Relaxed structures: AlAs/GaAs on In0.125Al0.875As(001)

Each layer is strained to the substrate's lattice, and an alloy is one quasirandom cell.

A superlattice of the two layers (Al6As12Ga6), relaxed in r2SCAN:
24
Lattice="4.0432 0 0 0 4.0432 0 0 0 33.6131" pbc="T T T"
Al 0 0 0.71
As 2.022 0 2.112
Al 2.022 2.022 3.515
As 0 2.022 4.918
Al 0 0 6.321
As 2.022 0 7.724
Al 2.022 2.022 9.127
As 0 2.022 10.53
Al 0 0 11.933
As 2.022 0 13.336
Al 2.022 2.022 14.738
As 0 2.022 16.134
Ga 0 0 17.54
As 2.022 0 18.939
Ga 2.022 2.022 20.336
As 0 2.022 21.734
Ga 0 0 23.131
As 2.022 0 24.528
Ga 2.022 2.022 25.925
As 0 2.022 27.324
Ga 0 0 28.722
As 2.022 0 30.12
Ga 2.022 2.022 31.52
As 0 2.022 32.926
